Relaxed structures from a DFT study of interstitial H in amorphous In2O3

They can include metastable forms and reference structures, such as a clean host or a free molecule. Learned potentials proposed many of the starting structures, and made any amorphous part.

A periodic cell (HIn72O108, charge +1), relaxed in HSE06:
181
Lattice="13.5936 0 0 0 13.5936 0 0 0 13.5936" pbc="T T T"
O 6.305 3.674 0.034
O 0.066 12.274 0.117
In 10.75 8.889 0.196
O 3.395 11.519 0.155
In 11.7 12.99 0.369
In 7.249 10.12 0.514
O 8.282 11.837 0.466
O 1.128 6.688 0.663
O 12.826 4.607 0.773
O 3.958 8.411 0.764
In 5.585 7.167 0.87
O 9.651 0.36 0.988
O 5.526 0.57 1.025
O 12.103 1.492 1.002
In 7.968 4.795 0.95
O 11.864 7.157 1.096
In 4.683 4.12 1.44
O 13.508 9.644 1.489
In 2.281 9.822 1.524
O 2.477 0.121 1.647
In 1.245 4.717 1.615
In 10.952 5.342 1.575
In 0.56 1.224 1.712
In 4.385 12.38 1.737
O 6.961 8.511 1.801
In 10.221 2.075 2.022
O 1.809 2.822 1.974
O 8.296 2.926 2.01
O 3.215 5.412 2.049
O 6.189 5.535 2.091
O 9.14 6.239 2.117
O 10.267 9.479 2.13
O 6.003 11.038 2.174
In 6.767 1.62 2.344
In 13.582 7.619 2.274
In 9.156 12.242 2.262
O 11.278 12.198 2.402
In 3.388 1.472 2.941
O 5.063 2.696 2.904
O 11.033 3.786 2.928
In 8.89 8.108 2.944
In 12.102 10.246 2.913
O 3.188 10.97 2.937
O 1.848 8.403 3.148
O 7.869 0.112 3.321
O 0.677 5.853 3.339
In 5.762 9.221 3.471
O 13.494 0.846 3.572
In 2.87 6.62 3.715
O 4.653 13.271 3.688
O 4.742 7.429 3.837
O 8.367 11.012 3.764
O 12.706 8.444 4.043
In 6.536 12.184 3.994
O 10.52 1.301 4.094
In 6.362 6.054 4.116
In 11.972 13.177 4.185
O 7.308 7.978 4.358
O 13.076 11.291 4.44
O 2.597 2.277 4.615
In 11.343 3.117 4.819
O 9.896 8.575 4.839
In 3.494 11.781 4.847
In 0.976 9.058 4.976
O 5.425 10.617 4.952
O 8.177 5.575 5.123
In 8.9 0.441 5.266
O 2.727 5.087 5.295
In 0.601 5.184 5.294
In 0.825 1.499 5.365
O 13.298 3.346 5.374
O 5.66 4.544 5.364
In 9.394 10.548 5.528
O 10.344 12.433 5.476
O 7.532 1.996 5.623
In 4.032 3.317 5.64
O 2.002 13.167 5.57
In 11.595 8.044 5.924
O 1.804 7.357 5.979
O 2.106 10.493 5.966
O 7.156 12.722 5.998
O 12.812 0.128 6.066
In 8.468 7.411 6.143
In 7.526 3.979 6.171
In 0.452 11.891 6.213
O 4.573 1.47 6.429
O 12.847 6.257 6.447
O 10.406 3.746 6.511
O 13.163 9.235 6.662
O 7.894 9.558 6.714
O 4.33 12.062 6.907
In 6.382 0.856 6.978
In 6.217 10.952 6.981
O 10.306 6.931 7.142
In 3.128 5.953 7.211
In 3.074 0.259 7.309
O 9.404 0.637 7.333
O 10.511 10.061 7.301
O 1.475 1.68 7.369
In 11.354 13.294 7.491
O 3.869 4.072 7.621
In 11.47 5.208 7.703
In 0.524 7.679 7.732
O 7.432 6.804 7.85
In 3.167 10.481 7.92
O 13.005 11.841 8.026
O 5.085 9.634 8.145
In 9.776 2.607 8.206
O 7.771 3.595 8.199
O 11.694 1.63 8.454
O 4.146 6.968 8.626
In 8.878 9.742 8.6
O 1.575 6.146 8.695
O 1.818 9.128 8.726
In 12.144 10.033 8.655
O 7.54 11.443 8.689
O 2.253 12.282 8.666
In 0.154 2.239 8.794
O 13.075 4.213 8.764
In 5.952 7.847 8.899
O 6.837 0.759 8.95
O 12.515 8.009 9.039
O 3.931 0.95 9.098
O 10.16 4.535 9.219
In 8.588 13.224 9.193
In 3.854 2.968 9.287
In 8.205 5.469 9.281
O 10.629 12.609 9.379
In 2.621 7.644 9.912
In 0.491 12.349 9.885
O 9.278 1.53 10.025
O 7.44 9.015 10.001
O 1.945 3.173 10.109
O 10.399 9.604 10.067
O 13.451 0.702 10.241
In 7.295 2.323 10.299
In 0.592 5.012 10.325
O 6.575 6.448 10.436
In 3.55 13.074 10.418
In 11.334 1.012 10.521
In 11.288 7.647 10.623
In 6.733 10.921 10.68
O 12.803 10.915 10.717
O 4.749 11.462 10.707
O 5.345 3.206 10.766
O 9.462 6.661 10.831
O 8.046 4.16 11.048
O 8.456 12.07 11.148
In 10.647 11.385 11.211
O 12.109 5.739 11.272
In 10.211 4.538 11.445
O 1.357 6.729 11.405
O 3.796 8.368 11.395
O 1.947 12.113 11.375
O 11.413 2.803 11.598
In 7.852 7.72 11.702
In 6.11 4.934 11.842
O 7.072 1.102 12.049
O 3.481 0.811 12.103
O 10.715 13.362 12.121
In 2.182 2.606 12.159
O 0.72 4.135 12.282
In 3.959 10.211 12.257
O 12.265 8.384 12.359
O 6.107 9.868 12.44
O 4.262 5.822 12.823
In 13.434 10.308 12.794
In 8.57 13.476 12.774
In 5.266 1.784 12.878
H 3.841 4.935 12.942
In 13.151 6.406 12.927
In 2.676 7.404 12.969
In 12.767 2.912 13.089
O 8.821 8.931 13.065
O 1.762 9.451 13.089
O 0.794 1.41 13.159
O 7.048 6.395 13.174
O 11.316 10.875 13.177
In 1.954 13.091 13.205
O 3.737 3.275 13.329
O 9.851 4.542 13.551

A periodic cell (HIn72O108, charge +1), relaxed in r2SCAN:
181
Lattice="13.5936 0 0 0 13.5936 0 0 0 13.5936" pbc="T T T"
O 6.366 3.678 0.057
In 10.786 8.899 0.195
O 3.465 11.489 0.203
O 0.09 12.25 0.311
In 11.672 12.973 0.346
O 8.291 11.863 0.446
O 3.903 2.766 0.498
In 7.308 10.128 0.508
O 12.877 4.644 0.552
O 1.18 6.681 0.711
O 4.032 8.555 0.716
In 5.704 7.265 0.752
O 12.066 1.492 0.932
O 9.663 0.365 0.965
In 8.02 4.784 0.999
O 11.894 7.168 1.056
O 5.596 0.606 1.285
In 4.743 4.421 1.423
O 13.478 9.632 1.447
O 1.505 2.777 1.494
In 11.029 5.319 1.523
In 2.321 9.816 1.52
O 2.505 0.138 1.617
In 0.453 0.953 1.639
In 1.131 4.747 1.744
O 7.039 8.524 1.798
In 4.397 12.414 1.833
In 10.213 2.104 1.985
O 8.294 2.956 2.146
O 6.295 5.661 2.107
O 9.236 6.235 2.105
O 10.26 9.507 2.116
O 6.017 11.007 2.16
In 13.562 7.644 2.301
In 9.149 12.272 2.257
O 3.084 5.244 2.381
O 11.277 12.224 2.419
In 3.388 1.814 2.486
In 6.727 1.731 2.732
O 11.174 3.765 2.874
In 8.909 8.096 2.946
In 12.099 10.282 2.895
O 3.181 10.973 2.982
O 5.067 2.934 3.11
O 1.829 8.413 3.12
O 7.917 0.103 3.365
O 0.447 5.839 3.387
In 5.732 9.226 3.44
O 13.44 0.859 3.536
O 8.39 10.989 3.746
O 4.701 7.454 3.833
O 4.766 13.23 3.781
In 2.814 6.665 3.9
O 12.671 8.511 4.05
In 6.572 12.141 4.015
O 10.504 1.313 4.094
In 6.33 6.098 4.141
In 11.956 13.185 4.214
O 2.526 2.372 4.271
O 7.296 8.001 4.361
O 13.152 11.294 4.432
In 11.319 3.133 4.814
O 9.882 8.561 4.839
In 0.955 9.185 4.921
In 3.545 11.826 4.884
O 5.439 10.575 4.998
O 8.159 5.56 5.123
In 0.897 1.505 5.239
In 8.879 0.475 5.271
In 4.036 3.256 5.412
O 13.269 3.312 5.438
O 2.639 5.006 5.408
In 0.527 5.181 5.357
O 7.39 2.021 5.49
O 5.553 4.685 5.459
In 9.39 10.546 5.52
O 10.353 12.441 5.517
O 2.021 13.199 5.555
O 1.78 7.39 5.825
In 11.575 8.137 5.973
O 2.144 10.528 6
O 7.195 12.702 6.025
O 12.832 0.158 6.07
In 8.433 7.405 6.149
In 7.418 4.001 6.196
In 0.48 11.934 6.242
O 4.498 1.434 6.321
O 10.321 3.795 6.478
O 12.787 6.33 6.452
O 13.207 9.293 6.682
O 7.903 9.54 6.721
In 6.304 0.826 6.933
In 6.227 10.937 7.004
O 4.375 12.099 6.969
O 1.513 1.755 7.238
O 10.251 7.031 7.233
In 3.05 0.277 7.338
O 9.325 0.673 7.32
In 3.215 5.772 7.279
O 10.577 10.036 7.258
In 11.312 13.271 7.448
O 4.013 3.921 7.593
In 11.374 5.27 7.68
In 0.586 7.687 7.652
O 7.359 6.739 7.832
In 3.176 10.497 7.951
O 12.995 11.872 8.035
In 9.716 2.632 8.186
O 7.691 3.564 8.216
O 5.094 9.657 8.246
O 11.619 1.645 8.356
In 0.049 2.272 8.54
O 4.128 6.941 8.639
In 8.931 9.722 8.576
O 12.985 4.261 8.655
O 1.575 6.135 8.661
O 1.821 9.123 8.743
In 12.224 10.023 8.665
O 7.556 11.423 8.691
O 2.246 12.298 8.665
O 6.766 0.766 8.929
In 5.935 7.832 8.926
O 12.596 7.98 9.043
O 3.906 0.937 9.145
O 10.106 4.535 9.219
In 8.542 13.236 9.182
In 3.905 2.952 9.334
In 8.149 5.459 9.309
O 10.6 12.617 9.346
O 1.821 3.252 9.72
In 2.599 7.625 9.937
In 0.488 12.419 9.876
O 9.242 1.533 10.026
O 7.493 8.982 9.961
O 10.452 9.592 10.036
O 13.442 0.783 10.099
In 0.468 5.075 10.239
In 7.24 2.337 10.291
In 11.331 1.024 10.451
O 6.54 6.453 10.478
In 3.599 13.072 10.505
H 1.562 3.033 10.643
In 11.296 7.626 10.582
In 6.744 10.867 10.669
O 12.823 10.954 10.729
O 5.278 3.225 10.89
O 9.485 6.633 10.858
O 4.769 11.429 10.856
O 8.013 4.152 11.066
O 8.466 12.041 11.142
In 10.651 11.38 11.188
O 12.172 5.718 11.256
O 3.852 8.223 11.42
O 1.937 12.107 11.361
O 11.453 2.823 11.514
In 10.188 4.514 11.455
O 1.382 6.628 11.454
In 7.875 7.753 11.704
In 6.077 4.97 11.942
O 7.084 1.048 12.014
O 0.927 3.777 12.037
O 10.742 13.373 12.073
O 3.568 0.827 12.22
O 12.29 8.411 12.309
O 6.2 9.667 12.419
In 4.029 10.057 12.378
In 8.617 13.482 12.743
In 13.468 10.308 12.802
In 2.286 2.485 12.918
In 13.201 6.515 12.912
In 12.825 2.841 13.007
In 2.796 7.252 13.04
O 8.892 9 13.01
O 0.709 1.152 13.068
In 5.446 1.71 13.077
O 1.797 9.422 13.063
O 7.222 6.381 13.175
O 11.343 10.9 13.168
In 1.996 12.958 13.223
O 4.423 5.825 13.274
O 9.888 4.407 13.579

A periodic cell (HIn72O108, charge +1), relaxed in HSE06:
181
Lattice="13.5936 0 0 0 13.5936 0 0 0 13.5936" pbc="T T T"
O 6.362 3.689 0.03
In 10.784 8.904 0.198
O 3.464 11.508 0.197
O 0.07 12.243 0.284
In 11.666 12.969 0.349
O 3.903 2.77 0.475
O 12.892 4.636 0.545
In 7.308 10.125 0.529
O 8.296 11.852 0.469
O 1.181 6.686 0.698
O 4.035 8.548 0.715
In 5.708 7.262 0.756
O 12.065 1.489 0.935
O 9.659 0.36 0.968
In 8.022 4.789 0.973
O 11.901 7.15 1.055
O 5.646 0.538 1.199
In 4.748 4.418 1.4
O 1.514 2.801 1.526
In 11.029 5.308 1.505
O 13.449 9.626 1.459
In 2.333 9.807 1.527
O 2.506 0.178 1.608
In 0.45 0.993 1.659
In 1.146 4.771 1.736
O 7.044 8.516 1.805
In 4.395 12.413 1.827
In 10.215 2.086 1.993
O 8.302 2.937 2.074
O 6.293 5.656 2.102
O 9.24 6.207 2.117
O 10.275 9.46 2.126
O 6.003 10.988 2.18
In 13.565 7.649 2.292
In 9.135 12.294 2.273
O 3.097 5.25 2.381
O 11.256 12.215 2.417
In 3.359 1.854 2.495
In 6.734 1.701 2.593
O 11.151 3.759 2.862
In 8.924 8.062 2.946
In 12.088 10.276 2.899
O 5.095 2.891 3.01
O 3.121 11.02 2.961
O 1.835 8.405 3.122
O 7.894 0.122 3.374
O 0.463 5.848 3.378
O 13.448 0.828 3.544
In 5.781 9.209 3.47
O 8.39 11.022 3.763
O 4.757 13.206 3.766
In 2.835 6.667 3.901
O 4.722 7.45 3.862
O 12.686 8.5 4.044
In 6.56 12.146 4.021
O 10.497 1.312 4.092
In 6.332 6.073 4.136
In 11.937 13.178 4.214
O 2.547 2.359 4.311
O 7.323 7.971 4.357
O 13.09 11.298 4.439
In 11.336 3.121 4.793
O 9.887 8.57 4.842
In 0.957 9.15 4.929
In 3.526 11.822 4.867
O 5.436 10.571 4.99
In 0.894 1.49 5.247
O 8.124 5.556 5.164
In 8.87 0.47 5.282
In 0.537 5.174 5.334
O 13.29 3.31 5.371
O 5.55 4.623 5.412
O 2.638 5.024 5.432
In 4.001 3.25 5.493
In 9.39 10.545 5.526
O 10.333 12.445 5.516
O 7.425 2.01 5.583
O 2.009 13.187 5.569
O 1.794 7.397 5.835
In 11.586 8.094 5.938
O 2.11 10.527 5.978
O 7.165 12.707 6.031
O 12.813 0.148 6.063
In 7.39 3.987 6.204
In 8.445 7.405 6.155
In 0.455 11.928 6.218
O 4.493 1.435 6.381
O 10.388 3.767 6.476
O 12.82 6.306 6.454
O 13.179 9.263 6.666
O 7.9 9.554 6.725
O 4.345 12.071 6.946
In 6.304 0.822 6.951
In 6.213 10.933 6.999
O 10.283 6.984 7.166
In 3.035 0.252 7.349
O 9.346 0.664 7.326
O 1.486 1.722 7.251
In 3.187 5.786 7.309
O 10.537 10.05 7.28
In 11.315 13.286 7.457
O 3.99 3.939 7.616
In 11.401 5.243 7.669
In 0.575 7.694 7.659
O 7.399 6.787 7.862
In 3.163 10.487 7.923
O 12.993 11.857 8.022
In 9.723 2.632 8.173
O 7.721 3.599 8.211
O 5.08 9.64 8.212
O 11.625 1.648 8.372
In 0.057 2.261 8.576
In 8.901 9.759 8.591
In 12.186 10.03 8.642
O 13.004 4.249 8.674
O 1.565 6.157 8.673
O 4.136 6.93 8.662
O 1.84 9.102 8.721
O 7.532 11.443 8.703
O 2.247 12.273 8.677
O 6.788 0.796 8.934
In 5.939 7.839 8.928
O 12.586 8.01 9.043
O 3.882 0.921 9.153
O 10.122 4.542 9.207
In 8.544 13.247 9.184
In 3.913 2.93 9.335
In 8.168 5.466 9.303
O 10.595 12.628 9.349
O 1.846 3.257 9.73
In 2.605 7.633 9.94
In 0.483 12.405 9.87
O 9.252 1.544 10.01
O 7.475 9.006 9.982
O 10.436 9.608 10.039
O 13.422 0.758 10.098
In 0.477 5.082 10.245
In 7.268 2.348 10.308
In 11.321 1.031 10.459
O 6.561 6.463 10.477
In 3.588 13.068 10.518
In 11.309 7.65 10.586
H 1.583 3.082 10.661
In 6.744 10.889 10.693
O 12.821 10.954 10.728
O 9.509 6.65 10.84
O 5.302 3.241 10.856
O 4.772 11.444 10.866
O 8.032 4.168 11.053
O 8.464 12.054 11.144
In 10.666 11.394 11.18
O 12.192 5.738 11.252
In 10.206 4.525 11.434
O 3.816 8.263 11.432
O 1.92 12.154 11.369
O 11.452 2.824 11.529
O 1.398 6.623 11.455
In 7.902 7.745 11.696
In 6.087 4.98 11.928
O 7.11 1.073 12.029
O 0.938 3.744 12.023
O 10.735 13.375 12.08
O 3.569 0.844 12.205
O 12.281 8.409 12.323
O 6.196 9.723 12.446
In 4.048 10.077 12.395
In 13.456 10.311 12.815
In 8.606 13.464 12.757
In 2.289 2.468 12.921
In 13.199 6.52 12.915
In 5.435 1.704 13.049
In 12.831 2.841 13.006
In 2.801 7.264 13.039
O 8.884 8.973 13.034
O 0.709 1.164 13.108
O 1.778 9.44 13.1
O 7.214 6.393 13.167
O 11.332 10.896 13.158
In 1.975 12.954 13.243
O 4.43 5.841 13.269
O 9.885 4.472 13.542

A periodic cell (HIn72O108, charge +1), relaxed in r2SCAN:
181
Lattice="13.5936 0 0 0 13.5936 0 0 0 13.5936" pbc="T T T"
H 2.709 2.678 0.151
In 10.814 8.915 0.206
O 3.47 11.465 0.246
O 0.146 12.325 0.298
O 3.638 2.724 0.417
In 11.709 12.988 0.361
O 8.298 11.854 0.458
O 12.875 4.651 0.611
In 7.343 10.1 0.553
O 1.163 6.682 0.746
In 5.713 7.231 0.745
O 4.045 8.543 0.753
O 12.131 1.488 0.947
O 9.7 0.355 0.961
In 7.987 4.76 0.954
O 5.636 0.483 1.061
O 11.893 7.179 1.081
In 4.691 4.363 1.322
In 10.995 5.34 1.533
O 13.513 9.661 1.487
In 0.526 0.964 1.628
In 2.318 9.853 1.565
O 2.572 0.129 1.691
In 1.137 4.714 1.729
O 7.026 8.49 1.823
In 4.428 12.423 1.846
In 10.245 2.1 1.975
O 8.302 2.912 2.023
O 1.455 2.759 2.071
O 6.268 5.603 2.062
O 9.194 6.223 2.13
O 10.278 9.506 2.128
O 6.019 10.967 2.196
O 3.095 5.244 2.31
In 13.576 7.652 2.316
In 9.191 12.259 2.259
O 11.312 12.21 2.438
In 6.735 1.625 2.462
In 3.342 1.846 2.614
O 5.127 2.858 2.825
O 11.146 3.777 2.884
In 12.113 10.268 2.932
In 8.91 8.103 2.96
O 3.222 10.982 3.036
O 1.848 8.426 3.171
O 7.937 0.101 3.331
O 0.53 5.874 3.407
O 13.534 0.71 3.539
In 5.699 9.195 3.482
O 8.42 10.951 3.72
In 2.801 6.623 3.844
O 4.858 13.263 3.787
O 4.697 7.404 3.898
In 6.626 12.11 4.008
O 10.52 1.309 4.093
In 6.352 6.029 4.097
O 12.684 8.499 4.079
In 11.98 13.166 4.233
O 7.282 7.956 4.368
O 13.237 11.245 4.458
O 2.799 2.16 4.572
In 11.31 3.133 4.817
O 9.86 8.584 4.854
In 3.614 11.882 4.917
In 0.977 9.2 4.962
O 5.433 10.585 5.053
In 0.928 1.48 5.2
O 8.123 5.503 5.19
In 8.883 0.482 5.283
O 5.587 4.506 5.276
In 0.466 5.163 5.348
O 13.282 3.271 5.393
O 2.567 5.059 5.413
In 9.365 10.578 5.547
O 10.387 12.439 5.513
O 7.317 1.89 5.622
O 2.076 13.173 5.649
In 3.944 3.382 5.737
O 1.824 7.467 5.977
In 11.547 8.19 5.995
O 7.366 12.608 5.997
O 12.87 0.136 6.085
O 2.252 10.519 6.058
In 7.355 3.9 6.208
In 8.391 7.383 6.156
In 0.517 11.908 6.265
O 12.761 6.356 6.433
O 10.386 3.787 6.514
O 13.214 9.329 6.699
O 7.901 9.529 6.739
In 6.18 0.629 6.932
O 4.692 12.57 6.882
In 6.282 10.991 7.027
O 4.503 1.847 7.134
O 1.53 1.796 7.181
In 3.091 6.105 7.237
O 10.214 7.056 7.234
O 9.424 0.692 7.328
O 10.597 10.059 7.275
In 3.016 0.293 7.448
In 11.36 13.291 7.467
O 4.121 4.416 7.659
In 11.356 5.325 7.715
In 0.474 7.677 7.716
O 7.301 6.78 7.859
In 3.11 10.228 7.999
O 13.074 11.898 8.083
In 9.76 2.644 8.21
O 7.711 3.565 8.233
O 5.113 9.861 8.316
O 11.727 1.639 8.456
In 0.123 2.397 8.493
O 3.937 7.476 8.49
O 12.993 4.344 8.639
In 8.956 9.67 8.582
In 12.234 10.055 8.713
O 7.636 11.412 8.72
O 2.415 12.136 8.663
O 1.548 6.208 8.751
O 6.734 0.683 8.949
O 1.568 9.194 8.903
In 5.879 7.878 8.952
O 12.453 7.977 9.012
In 3.95 2.965 9.064
O 10.099 4.547 9.234
In 8.578 13.25 9.184
In 8.112 5.468 9.311
O 10.666 12.659 9.377
O 3.247 1.013 9.467
O 1.891 3.311 9.632
In 0.588 12.38 9.877
O 9.26 1.544 10.021
In 2.461 7.7 10.043
O 7.484 8.963 9.961
O 10.449 9.624 10.076
O 0.121 0.866 10.182
In 7.232 2.322 10.257
In 0.559 4.969 10.295
In 11.37 1.052 10.493
O 6.454 6.456 10.463
In 3.699 12.9 10.474
In 11.259 7.631 10.634
O 5.26 3.178 10.74
In 6.835 10.847 10.711
O 12.846 10.986 10.745
O 9.428 6.651 10.833
O 4.883 11.377 11.003
O 7.991 4.154 11.059
In 10.676 11.411 11.216
O 8.511 12.06 11.173
In 1.793 1.933 11.254
O 12.121 5.733 11.287
O 3.832 8.217 11.447
O 1.959 12.097 11.399
In 10.191 4.519 11.455
O 1.351 6.626 11.53
O 11.457 2.813 11.58
In 7.833 7.741 11.729
In 6.016 4.923 11.876
O 7.055 1.06 11.998
O 0.86 3.75 12.003
O 3.525 0.732 12.114
O 10.775 13.397 12.089
O 12.31 8.433 12.325
O 6.264 9.561 12.456
In 4.091 9.995 12.483
In 13.513 10.346 12.825
In 8.581 13.508 12.768
In 5.273 1.686 12.933
In 13.19 6.508 12.922
O 8.91 8.959 13.04
O 0.9 1.291 13.091
In 12.888 2.87 13.052
O 7.201 6.311 13.148
In 2.784 7.232 13.09
O 1.807 9.409 13.11
O 4.419 5.829 13.245
O 11.386 10.921 13.193
In 2.095 13.03 13.258
O 6.222 3.593 13.566
O 9.873 4.44 13.571

A periodic cell (HIn72O108, charge +1), relaxed in HSE06:
181
Lattice="13.5936 0 0 0 13.5936 0 0 0 13.5936" pbc="T T T"
H 2.716 2.672 0.153
In 10.812 8.918 0.211
O 3.485 11.503 0.224
O 0.126 12.318 0.275
O 3.645 2.733 0.401
In 11.702 12.984 0.362
O 8.292 11.854 0.48
O 12.885 4.651 0.607
In 7.342 10.102 0.577
O 1.163 6.695 0.741
In 5.717 7.232 0.758
O 4.046 8.541 0.764
O 12.12 1.483 0.949
In 7.994 4.773 0.944
O 9.689 0.358 0.954
O 5.634 0.475 1.052
O 11.904 7.17 1.083
In 4.697 4.368 1.296
In 11.002 5.336 1.519
O 13.507 9.661 1.516
In 0.515 0.998 1.644
In 2.315 9.847 1.578
O 2.559 0.16 1.685
In 1.138 4.735 1.723
O 7.04 8.487 1.833
In 4.414 12.423 1.85
In 10.229 2.089 1.979
O 1.457 2.785 2.042
O 8.293 2.903 1.973
O 6.274 5.595 2.061
O 9.208 6.204 2.146
O 10.305 9.463 2.143
O 6.002 10.954 2.215
O 3.102 5.249 2.283
In 13.58 7.661 2.317
In 9.174 12.288 2.271
In 6.732 1.626 2.425
O 11.286 12.208 2.43
In 3.323 1.871 2.606
O 5.12 2.844 2.785
O 11.116 3.769 2.869
In 12.111 10.27 2.943
In 8.935 8.076 2.963
O 3.151 11.037 3.013
O 1.863 8.411 3.194
O 7.91 0.115 3.335
O 0.535 5.884 3.393
O 13.512 0.716 3.542
In 5.761 9.178 3.509
O 8.421 10.982 3.732
In 2.843 6.619 3.815
O 4.842 13.237 3.784
O 4.733 7.397 3.888
In 6.612 12.112 4.01
O 10.497 1.31 4.089
In 6.366 6.009 4.098
O 12.718 8.501 4.09
In 11.951 13.168 4.23
O 7.321 7.928 4.371
O 13.14 11.282 4.474
O 2.765 2.186 4.556
In 11.326 3.117 4.791
O 9.882 8.586 4.858
In 3.592 11.878 4.901
In 1 9.144 4.999
O 5.423 10.58 5.035
In 0.913 1.471 5.206
O 8.097 5.488 5.224
In 8.864 0.474 5.296
O 13.297 3.281 5.328
O 5.576 4.487 5.264
In 0.486 5.158 5.32
O 2.576 5.101 5.383
In 9.375 10.567 5.545
O 10.355 12.445 5.516
O 2.06 13.168 5.648
O 7.318 1.879 5.657
In 3.923 3.379 5.723
In 11.577 8.156 5.976
O 2.214 10.534 6.038
O 7.323 12.618 5.999
O 12.838 0.139 6.079
O 1.871 7.494 6.054
In 7.323 3.879 6.212
In 8.429 7.37 6.159
In 0.485 11.917 6.238
O 12.822 6.336 6.447
O 10.458 3.748 6.514
O 13.207 9.306 6.698
O 7.908 9.544 6.739
In 6.157 0.614 6.939
O 4.659 12.533 6.885
In 6.263 10.973 7.014
O 4.489 1.823 7.088
O 1.488 1.758 7.19
O 10.272 6.994 7.162
O 9.433 0.699 7.327
In 3.079 6.096 7.256
O 10.565 10.056 7.292
In 3.002 0.285 7.441
In 11.353 13.309 7.475
O 4.036 4.361 7.626
In 11.401 5.283 7.696
In 0.485 7.691 7.754
O 7.382 6.821 7.89
In 3.096 10.282 7.975
O 13.065 11.894 8.07
In 9.762 2.646 8.203
O 7.74 3.592 8.218
O 5.069 9.769 8.201
O 11.727 1.63 8.49
In 0.129 2.376 8.534
O 4.025 7.273 8.614
In 8.924 9.719 8.597
O 13.012 4.317 8.67
In 12.189 10.076 8.696
O 7.59 11.427 8.731
O 2.384 12.143 8.667
O 1.543 6.207 8.767
O 6.756 0.714 8.933
In 5.919 7.87 8.949
O 1.659 9.148 8.891
O 12.462 8.027 9.027
In 3.955 2.946 9.061
O 10.125 4.548 9.223
In 8.569 13.257 9.174
In 8.149 5.465 9.31
O 3.311 0.989 9.431
O 10.641 12.655 9.367
O 1.912 3.278 9.66
In 0.567 12.385 9.874
O 9.255 1.547 10.008
In 2.518 7.666 10.049
O 7.468 8.992 9.987
O 10.428 9.64 10.079
O 0.128 0.866 10.198
In 7.243 2.328 10.268
In 0.586 4.963 10.303
In 11.338 1.068 10.509
O 6.512 6.463 10.474
In 3.674 12.902 10.487
In 11.283 7.651 10.638
O 5.29 3.212 10.694
In 6.827 10.869 10.744
O 12.838 10.994 10.738
O 9.463 6.665 10.827
O 4.854 11.358 10.942
O 8.017 4.157 11.048
In 10.681 11.421 11.209
O 8.502 12.072 11.175
In 1.78 1.932 11.282
O 12.139 5.754 11.291
In 10.213 4.536 11.446
O 1.934 12.147 11.401
O 1.377 6.617 11.539
O 3.809 8.249 11.49
O 11.439 2.811 11.609
In 7.871 7.731 11.726
In 6.038 4.935 11.863
O 7.055 1.065 12.008
O 0.836 3.734 11.992
O 3.511 0.757 12.103
O 10.771 13.394 12.089
O 12.306 8.437 12.34
O 6.255 9.641 12.484
In 4.1 10.019 12.497
In 13.502 10.356 12.835
In 8.569 13.494 12.775
In 5.27 1.68 12.938
In 13.2 6.517 12.921
O 0.886 1.296 13.112
In 12.88 2.871 13.06
In 2.793 7.244 13.101
O 8.903 8.942 13.065
O 1.791 9.444 13.149
O 4.434 5.847 13.245
O 7.2 6.327 13.154
O 11.376 10.918 13.184
In 2.074 13.039 13.271
O 6.214 3.602 13.537
O 9.869 4.497 13.55
